Relaxed structures from a DFT study of one Ar atom in amorphous SiO2

They can include metastable forms, forms that only their symmetry keeps from distorting, and reference structures, such as a clean host or a free molecule. Many lattices were held, and may come from another functional. Learned potentials proposed many of the starting structures, and made any amorphous part.

A cell of the film with one added Ar (1 Ar, 72 O and 36 Si atoms), relaxed in r2SCAN+rVV10:
109
Lattice="11.4081 0.2231 0.1478 0.2229 12.0445 -0.0939 0.1478 -0.094 12.0392" pbc="T T T"
O 3.086 10.24 0.119
Si 1.752 9.324 0.211
Si 6.12 0.222 0.42
O 10.678 7.316 0.368
O 7.428 11.097 0.431
O 2.21 7.842 0.618
O 2.982 0.748 0.745
Si 7.936 9.597 0.725
O 9.553 9.734 0.678
O 8.217 3.841 0.796
Si 1.991 6.353 1.199
O 0.719 9.826 1.345
O 10.704 1.416 1.476
O 5.384 0.451 1.835
Si 10.586 9.861 1.938
Si 10.573 6.984 1.95
Si 3.809 0.742 2.135
Si 8.24 4.756 2.132
O 0.636 6.144 2.094
O 3.149 5.913 2.215
O 9.366 5.932 2.168
O 7.607 9.109 2.236
O 6.747 5.388 2.261
O 10.42 8.419 2.716
O 10.271 11.196 2.799
Si 10.134 0.781 2.873
O 3.798 2.097 3.025
O 3.611 11.529 2.986
O 8.58 1.262 3.073
O 5.725 7.624 3.244
O 8.545 3.815 3.409
Si 6.689 8.895 3.549
Si 6.058 6.064 3.558
O 5.881 10.259 3.737
Si 3.177 5.822 3.821
O 6.274 2.609 3.905
O 11.127 1.32 4.045
Si 7.888 2.444 3.958
O 4.709 5.386 4.109
Si 4.664 11.186 4.191
Si 4.798 2.094 4.339
O 2.776 7.287 4.416
O 2.264 4.679 4.518
O 4.991 0.56 4.846
O 7.122 5.942 4.766
O 7.478 8.52 4.937
O 3.849 10.409 5.315
Si 0.412 1.136 5.375
O 0.333 7.204 5.353
O 8.28 2.151 5.486
O 4.015 2.919 5.483
O 1.543 11.86 5.482
O 1.362 2.448 5.578
Si 2.533 3.571 5.686
Si 1.844 7.709 5.673
Si 7.635 7.107 5.756
O 9.191 6.798 6.004
O 1.697 9.281 5.986
Si 2.471 10.684 6.089
O 10.011 3.863 6.537
O 10.573 1.344 6.591
Si 10.615 7.187 6.618
Si 9.327 2.39 6.667
O 2.45 7.012 6.991
O 2.564 4.359 7.118
O 6.773 7.016 7.132
O 10.403 8.546 7.487
O 11.169 5.968 7.552
O 2.954 11.116 7.572
Si 10.522 4.548 7.921
Si 2.95 5.761 7.871
O 8.463 2.417 8.057
O 6.738 4.535 8.146
O 4.545 5.904 8.074
Si 6.131 6.042 8.276
O 1.79 1.398 8.533
O 11.456 3.492 8.691
O 9.214 4.794 8.85
Si 2.241 11.884 8.778
Si 7.957 3.753 8.864
Si 9.932 8.637 9.022
O 0.803 11.199 8.973
O 8.38 8.253 9.217
O 2.235 5.907 9.321
Ar 4.316 8.881 9.349
Si 1.054 2.456 9.505
O 10.162 10.072 9.688
O 6.479 6.639 9.773
O 10.827 7.569 9.833
O 2.126 3.483 10.123
O 3.067 11.828 10.147
Si 11.503 10.661 10.346
O 7.525 3.388 10.362
Si 1.669 4.977 10.51
Si 7.736 7.41 10.451
O 0.421 1.754 10.824
O 11.435 5.271 10.785
O 1.113 9.336 10.827
O 8.834 6.33 11.015
Si 10.449 6.541 11.001
O 5.342 11.653 11.334
O 9.336 1.792 11.389
O 11.107 11.693 11.506
Si 3.74 11.563 11.56
Si 8.014 2.643 11.703
O 7.457 8.449 11.682
Si 10.742 1.219 11.896
O 2.256 5.299 11.959
O 6.875 1.568 12.082

A cell of the film with one added Ar (1 Ar, 72 O and 36 Si atoms), relaxed in r2SCAN+rVV10:
109
Lattice="11.881 -0.0598 -0.2969 -0.0683 11.3876 -0.4657 -0.3172 -0.477 11.2424" pbc="T T T"
O 8.487 9.522 -0.187
O 5.235 3.514 -0.088
Si 10.96 4.717 -0.078
Si 7.272 6.016 -0.086
Si 0.924 2.715 0.173
O 2.058 3.852 0.585
O 8.241 7.099 0.591
O 8.588 0.691 0.86
O 9.838 4.164 0.958
Si 8.827 8.524 1.03
O 11.467 10.755 1.025
O 6.757 5.117 1.146
O 0.165 5.507 1.183
O 10.415 8.365 1.32
O 2.143 0.149 1.41
Si 5.919 3.751 1.351
O 0.34 2.05 1.544
Si 1.685 5.111 1.571
O 2.56 6.477 1.57
O 1.146 8.702 1.639
O 6.744 2.417 1.772
Si 11.624 9.316 1.777
Si 0.738 0.598 2.112
Si 7.901 1.339 2.158
O 8.23 9.099 2.409
Si 9.749 3.688 2.522
O 4.88 4.118 2.539
Si 2.164 7.78 2.485
O 9.12 2.212 2.78
O 3.458 8.619 2.951
O 7.303 0.137 3.1
O 1.707 4.6 3.09
O 8.746 4.782 3.155
O 11.149 3.671 3.331
Si 7.255 10.016 3.3
Ar 4.309 0.83 3.401
O 5.879 9.151 3.382
O 11.691 9.662 3.387
O 0.847 0.714 3.708
O 4.753 6.543 3.685
O 1.373 7.38 3.839
Si 5.005 4.954 3.928
Si 4.703 8.166 3.893
Si 0.656 4.222 4.256
Si 0.39 11.05 4.418
O 6.496 4.932 4.537
Si 8.088 4.831 4.616
O 7.779 10.142 4.816
O 4.016 4.173 4.943
O 1.5 3.139 5.098
O 0.38 5.485 5.239
O 1.766 10.92 5.289
O 8.4 3.468 5.399
O 8.806 6.048 5.4
Si 1.171 6.888 5.356
O 4.523 8.37 5.506
O 11.219 0.192 5.602
Si 2.958 3.306 5.805
O 2.622 6.655 6.048
O 3.406 1.77 6.14
O 0.315 7.932 6.249
Si 7.859 10.947 6.202
O 8.38 1.067 6.348
Si 8.891 2.557 6.609
O 10.519 2.551 6.597
Si 3.756 7.596 6.719
Si 2.382 0.683 6.784
Si 11.406 1.231 6.855
Si 9.305 6.144 6.928
O 6.411 11.015 6.933
O 2.76 4.118 7.173
O 9.851 7.632 7.184
O 8.94 10.24 7.172
O 1.107 1.544 7.331
O 10.553 5.153 7.327
Si 11.428 7.996 7.375
O 2.92 8.646 7.625
O 4.797 6.809 7.686
O 8.042 5.774 7.859
O 11.42 9.511 7.916
O 3.073 -0.079 8.008
O 8.219 3.115 7.984
Si 10.198 10.562 8.14
O 10.835 0.625 8.23
O 5.853 4.471 8.338
Si 3.252 9.983 8.431
Si 7.475 4.425 8.559
Si 11.526 5.402 8.622
Si 2.524 4.136 8.754
O 0.171 7.002 8.752
O 4.82 10.035 8.805
Si 5.984 -0.208 8.931
Si 4.969 5.739 8.907
O 0.955 4.497 9.037
O 5.381 1.287 9.189
O 3.073 2.717 9.333
O 3.48 5.297 9.37
O 7.155 10.888 9.425
O 9.735 10.6 9.68
O 2.326 10.046 9.761
O 10.508 5.262 9.906
Si 4.26 1.969 10.15
O 7.755 4.535 10.151
O 5.787 6.251 10.235
O 11.242 2.91 10.432
O 1.18 1.028 10.523
Si 8.321 10.53 10.456
Si 2.278 -0.016 11.135
O 3.686 0.77 11.088

A cell of the film with one added Ar (1 Ar, 72 O and 36 Si atoms), relaxed in r2SCAN+rVV10:
109
Lattice="11.881 -0.0598 -0.2969 -0.0683 11.3876 -0.4657 -0.3172 -0.477 11.2424" pbc="T T T"
Si 2.644 0.47 -0.072
O 5.244 3.54 -0.105
Si 10.95 4.698 -0.076
Si 7.266 6.02 -0.09
O 8.403 9.581 -0.111
Si 0.952 2.72 0.203
O 8.258 7.106 0.55
O 2.071 3.881 0.581
O 8.654 0.778 0.781
O 9.818 4.165 0.961
Si 8.824 8.526 1.031
O 11.534 10.796 1.014
O 6.757 5.129 1.151
O 0.15 5.513 1.173
Si 5.927 3.753 1.341
O 10.426 8.417 1.25
O 2.236 0.185 1.467
O 0.415 2.076 1.602
Si 1.671 5.127 1.57
O 2.551 6.487 1.575
O 1.157 8.722 1.646
O 6.741 2.4 1.729
Si 11.632 9.347 1.756
Si 7.915 1.331 2.096
Si 0.813 0.617 2.15
Si 9.711 3.691 2.525
O 4.9 4.099 2.546
Si 2.168 7.793 2.49
O 8.258 9.001 2.461
O 9.094 2.209 2.788
O 7.339 0.052 2.947
O 3.472 8.617 2.951
O 1.675 4.609 3.087
O 8.693 4.775 3.156
O 11.107 3.695 3.336
Si 7.274 9.988 3.266
O 5.889 9.141 3.383
O 11.652 9.674 3.372
O 0.89 0.7 3.749
O 4.765 6.533 3.683
O 1.379 7.4 3.846
Si 4.993 4.94 3.936
Si 4.712 8.156 3.894
Si 0.62 4.239 4.252
Si 0.367 11.037 4.436
Si 8.067 4.831 4.631
O 6.469 4.9 4.59
Ar 5.881 1.728 4.842
O 7.784 10.207 4.775
O 3.956 4.177 4.921
O 1.442 3.149 5.1
O 0.361 5.506 5.232
O 1.722 10.87 5.335
O 8.446 3.487 5.419
O 8.776 6.066 5.397
Si 1.169 6.896 5.356
O 4.522 8.362 5.505
O 11.197 0.204 5.607
Si 2.908 3.298 5.788
O 3.332 1.747 6.092
O 2.614 6.658 6.06
O 0.312 7.935 6.248
Si 7.878 10.959 6.188
O 8.439 1.074 6.385
Si 8.917 2.575 6.635
O 10.542 2.567 6.648
Si 3.751 7.601 6.725
Si 2.352 0.658 6.793
Si 11.393 1.221 6.88
Si 9.288 6.149 6.924
O 6.426 11.031 6.912
O 8.943 10.209 7.144
O 2.747 4.098 7.167
O 9.848 7.629 7.188
O 10.532 5.15 7.313
O 1.093 1.522 7.362
Si 11.428 7.981 7.375
O 2.924 8.655 7.634
O 4.791 6.812 7.691
O 8.027 5.78 7.859
O 11.435 9.497 7.907
O 3.082 -0.073 8.014
O 8.209 3.122 7.994
Si 10.193 10.523 8.129
O 10.814 0.6 8.248
O 5.839 4.472 8.337
Si 3.264 9.991 8.441
Si 7.46 4.431 8.56
Si 11.509 5.377 8.609
Si 2.512 4.125 8.748
O 0.163 6.977 8.748
O 4.837 10.046 8.789
Si 5.995 -0.192 8.909
Si 4.954 5.738 8.908
O 0.937 4.471 9.024
O 5.394 1.304 9.166
O 3.074 2.712 9.331
O 3.46 5.295 9.357
O 7.166 10.902 9.401
O 9.729 10.501 9.668
O 2.362 10.055 9.789
O 10.492 5.219 9.891
Si 4.278 1.983 10.138
O 7.738 4.531 10.15
O 5.769 6.248 10.239
Si 8.318 10.54 10.444
O 11.246 2.879 10.469
O 1.207 1.022 10.569
O 3.73 0.782 11.086

A cell of the film with one added Ar (1 Ar, 72 O and 36 Si atoms), relaxed in r2SCAN+rVV10:
109
Lattice="11.881 -0.0598 -0.2969 -0.0683 11.3876 -0.4657 -0.3172 -0.477 11.2424" pbc="T T T"
O 8.506 9.501 -0.275
O 5.271 3.529 -0.148
Si 10.981 4.685 -0.105
Si 7.273 6.013 -0.094
Si 0.981 2.708 0.183
Ar 5.231 9.576 0.431
O 2.096 3.871 0.57
O 8.231 7.109 0.581
O 8.54 0.636 0.883
O 9.855 4.142 0.932
Si 8.822 8.544 0.982
O 11.546 10.769 0.994
O 6.774 5.108 1.141
O 0.179 5.51 1.139
Si 5.912 3.752 1.315
O 10.411 8.401 1.28
O 2.251 0.163 1.444
O 0.429 2.053 1.571
Si 1.697 5.123 1.553
O 2.572 6.487 1.573
O 1.159 8.699 1.648
O 6.708 2.407 1.752
Si 11.633 9.327 1.752
Si 0.824 0.594 2.122
Si 7.858 1.333 2.159
O 8.204 9.157 2.335
Si 9.747 3.678 2.499
O 4.853 4.131 2.482
Si 2.179 7.783 2.497
O 9.087 2.215 2.756
O 3.481 8.61 2.964
O 7.235 0.165 3.13
O 1.693 4.612 3.071
O 8.773 4.797 3.135
O 11.146 3.646 3.308
Si 7.258 10.031 3.298
O 11.659 9.662 3.364
O 5.908 9.138 3.457
O 0.897 0.688 3.72
O 4.781 6.531 3.694
Si 5.008 4.932 3.89
O 1.39 7.39 3.853
Si 4.715 8.151 3.918
Si 0.646 4.22 4.234
Si 0.385 11.027 4.412
O 6.504 4.858 4.484
Si 8.098 4.831 4.589
O 7.866 10.154 4.785
O 4.016 4.144 4.895
O 1.494 3.14 5.072
O 0.358 5.484 5.213
O 1.749 10.854 5.294
O 8.461 3.49 5.388
O 8.758 6.077 5.38
Si 1.159 6.88 5.359
O 4.498 8.346 5.524
O 11.222 0.199 5.587
Si 2.967 3.266 5.752
O 3.406 1.71 6.025
O 2.597 6.625 6.075
O 0.301 7.927 6.248
Si 7.915 10.959 6.174
O 8.425 1.084 6.332
Si 8.929 2.575 6.603
O 10.556 2.557 6.616
Si 2.396 0.647 6.736
Si 3.733 7.573 6.735
Si 11.439 1.23 6.843
Si 9.281 6.157 6.904
O 6.455 11.018 6.881
O 2.809 4.053 7.14
O 9.839 7.637 7.175
O 8.98 10.26 7.166
O 1.143 1.539 7.285
O 10.528 5.154 7.279
Si 11.419 7.983 7.379
O 2.902 8.63 7.637
O 4.786 6.795 7.695
O 8.029 5.782 7.847
O 3.085 -0.088 7.977
O 8.235 3.127 7.97
O 11.425 9.486 7.953
O 10.905 0.614 8.228
Si 10.228 10.572 8.15
O 5.855 4.457 8.33
Si 3.269 9.98 8.407
Si 7.478 4.428 8.549
Si 11.516 5.363 8.571
Si 2.525 4.098 8.711
O 0.16 6.967 8.735
O 4.849 10.027 8.72
Si 6.006 -0.203 8.871
Si 4.959 5.714 8.903
O 0.947 4.455 8.956
O 5.391 1.289 9.122
O 3.073 2.689 9.316
O 3.463 5.266 9.342
O 7.161 10.915 9.393
O 9.74 10.658 9.681
O 2.383 10.052 9.764
O 10.507 5.196 9.858
Si 4.291 1.968 10.108
O 7.76 4.541 10.139
O 5.768 6.226 10.236
O 11.284 2.871 10.438
Si 8.314 10.537 10.431
O 1.238 1.012 10.548
O 3.757 0.771 11.073
Si 2.353 -0.018 11.153

A cell of the film with one added Ar (1 Ar, 72 O and 36 Si atoms), relaxed in r2SCAN+rVV10:
109
Lattice="11.881 -0.0598 -0.2969 -0.0683 11.3876 -0.4657 -0.3172 -0.477 11.2424" pbc="T T T"
O 8.403 9.586 -0.18
O 4.048 1.27 -0.12
O 5.213 3.569 -0.09
Si 10.943 4.679 -0.072
Si 7.257 6.01 -0.091
Si 2.65 0.467 -0.049
Si 0.952 2.711 0.214
O 8.207 7.136 0.549
O 2.063 3.88 0.593
O 8.643 0.705 0.947
O 9.821 4.134 0.972
Si 8.769 8.566 1.012
O 11.519 10.792 1.021
O 6.769 5.122 1.164
O 0.138 5.503 1.177
O 10.365 8.437 1.281
Si 5.908 3.765 1.35
O 2.226 0.166 1.483
O 0.409 2.068 1.61
Si 1.661 5.127 1.58
O 2.527 6.496 1.592
O 6.711 2.409 1.744
O 1.11 8.704 1.66
Si 11.593 9.346 1.769
Si 0.801 0.608 2.159
Si 7.865 1.353 2.197
O 8.169 9.111 2.404
Si 9.723 3.698 2.549
O 4.874 4.123 2.543
Si 2.122 7.787 2.516
O 9.042 2.253 2.86
O 3.421 8.61 2.994
O 7.228 0.153 3.12
O 1.677 4.618 3.099
O 8.759 4.831 3.174
O 11.13 3.654 3.342
Si 7.208 10.026 3.315
O 5.836 9.161 3.418
O 11.629 9.673 3.384
O 4.753 6.538 3.703
O 0.865 0.699 3.758
Si 5.004 4.948 3.938
O 1.321 7.395 3.867
Si 4.674 8.158 3.924
Si 0.633 4.224 4.265
Si 0.364 11.027 4.444
O 6.498 4.908 4.542
Si 8.094 4.881 4.632
O 7.752 10.145 4.828
O 4.01 4.162 4.944
O 1.486 3.145 5.097
O 0.337 5.484 5.245
O 1.738 10.855 5.313
O 8.778 6.134 5.395
Si 1.117 6.891 5.379
O 8.466 3.566 5.468
O 4.496 8.342 5.539
O 11.211 0.185 5.637
Si 2.955 3.273 5.786
O 3.396 1.716 6.053
O 2.562 6.659 6.081
O 8.398 1.098 6.238
Si 7.882 10.998 6.183
O 0.261 7.924 6.284
Si 8.911 2.564 6.62
O 10.537 2.54 6.652
Si 3.727 7.562 6.747
Si 2.39 0.644 6.759
Si 11.433 1.224 6.887
Si 9.292 6.124 6.925
O 8.99 10.321 7.143
O 2.78 4.055 7.176
O 1.138 1.536 7.312
O 10.553 5.142 7.298
O 9.82 7.605 7.261
O 6.53 -0.276 7.425
Si 11.398 7.974 7.427
O 4.741 6.693 7.664
O 2.974 8.63 7.7
O 8.041 5.642 7.813
O 3.084 -0.096 7.993
O 8.199 3.016 8.019
O 11.404 9.485 7.977
Si 10.215 10.577 8.169
O 10.915 0.62 8.285
Ar 7.111 8.296 8.253
O 5.834 4.398 8.361
Si 3.291 10 8.458
Si 7.458 4.342 8.572
Si 11.504 5.365 8.612
Si 2.493 4.092 8.748
O 0.156 6.968 8.784
O 4.855 10.123 8.826
Si 6.004 -0.104 8.945
Si 4.935 5.662 8.911
O 0.922 4.448 9.006
O 5.357 1.372 9.164
O 3.019 2.684 9.361
O 3.442 5.244 9.384
O 9.711 10.611 9.696
O 2.38 10.063 9.802
O 10.48 5.193 9.888
O 7.224 -0.302 9.958
Si 4.247 2.001 10.166
O 7.744 4.518 10.158
O 5.746 6.201 10.233
O 11.247 2.865 10.472
Si 8.305 10.599 10.49
O 1.209 1.009 10.589

A cell of the film (72 O and 36 Si atoms), relaxed in r2SCAN+rVV10:
108
Lattice="11.881 -0.0598 -0.2969 -0.0683 11.3876 -0.4657 -0.3172 -0.477 11.2424" pbc="T T T"
O 8.452 9.526 -0.237
Si 2.655 0.464 -0.068
O 4.054 1.262 -0.149
O 5.252 3.544 -0.125
Si 10.966 4.69 -0.085
Si 7.259 6.025 -0.078
Si 0.963 2.709 0.202
O 2.081 3.87 0.586
O 8.216 7.122 0.595
O 8.568 0.666 0.899
O 9.84 4.149 0.954
Si 8.804 8.556 1.001
O 11.536 10.777 1.012
O 6.758 5.123 1.158
O 0.165 5.51 1.16
Si 5.904 3.762 1.332
O 10.397 8.414 1.275
O 2.239 0.171 1.468
O 0.414 2.06 1.594
Si 1.684 5.122 1.569
O 2.559 6.486 1.581
O 1.14 8.696 1.655
O 6.71 2.418 1.756
Si 11.62 9.332 1.762
Si 0.812 0.601 2.145
Si 7.861 1.346 2.171
O 8.215 9.159 2.372
Si 9.735 3.691 2.523
O 4.847 4.128 2.505
Si 2.165 7.784 2.502
O 9.077 2.228 2.79
O 3.468 8.616 2.956
O 7.231 0.167 3.124
O 1.686 4.614 3.087
O 8.757 4.808 3.156
O 11.135 3.663 3.33
Si 7.241 10.037 3.304
O 5.888 9.141 3.416
O 11.651 9.66 3.377
O 0.885 0.688 3.744
O 4.76 6.534 3.702
Si 4.994 4.937 3.909
O 1.387 7.391 3.865
Si 4.702 8.158 3.909
Si 0.641 4.223 4.253
Si 0.375 11.022 4.432
O 6.489 4.874 4.506
Si 8.082 4.84 4.61
O 7.81 10.163 4.806
O 4.004 4.144 4.914
O 1.483 3.133 5.083
O 0.368 5.486 5.238
O 1.738 10.851 5.317
O 8.441 3.499 5.411
O 8.746 6.084 5.4
Si 1.163 6.885 5.374
O 4.501 8.361 5.517
O 11.209 0.19 5.607
Si 2.953 3.264 5.768
O 3.392 1.709 6.05
O 2.605 6.641 6.086
Si 7.882 10.966 6.196
O 8.396 1.089 6.349
O 0.302 7.929 6.263
Si 8.913 2.577 6.62
O 10.541 2.553 6.622
Si 3.746 7.588 6.738
Si 2.385 0.643 6.761
Si 11.422 1.226 6.86
Si 9.273 6.162 6.922
O 6.428 11.026 6.915
O 2.784 4.056 7.152
O 9.833 7.643 7.187
O 8.955 10.262 7.177
O 1.127 1.529 7.31
O 10.52 5.159 7.298
Si 11.412 7.989 7.389
O 4.799 6.803 7.693
O 2.926 8.641 7.654
O 8.024 5.789 7.87
O 3.086 -0.087 8.001
O 8.231 3.131 7.993
O 11.414 9.497 7.951
O 10.873 0.619 8.245
Si 10.207 10.569 8.159
O 5.85 4.464 8.345
Si 3.273 9.986 8.441
Si 7.472 4.433 8.569
Si 11.504 5.374 8.592
Si 2.512 4.112 8.725
O 0.147 6.978 8.754
O 4.846 10.048 8.792
Si 5.993 -0.181 8.908
Si 4.956 5.726 8.909
O 0.936 4.468 8.979
O 5.373 1.309 9.145
O 3.055 2.705 9.337
O 3.456 5.284 9.34
O 9.73 10.629 9.695
O 2.375 10.053 9.791
O 7.231 -0.426 9.883
O 10.496 5.203 9.878
Si 4.27 1.984 10.132
O 7.747 4.548 10.16
O 5.758 6.239 10.246
O 11.266 2.874 10.458
Si 8.306 10.553 10.453
O 1.218 1.011 10.568
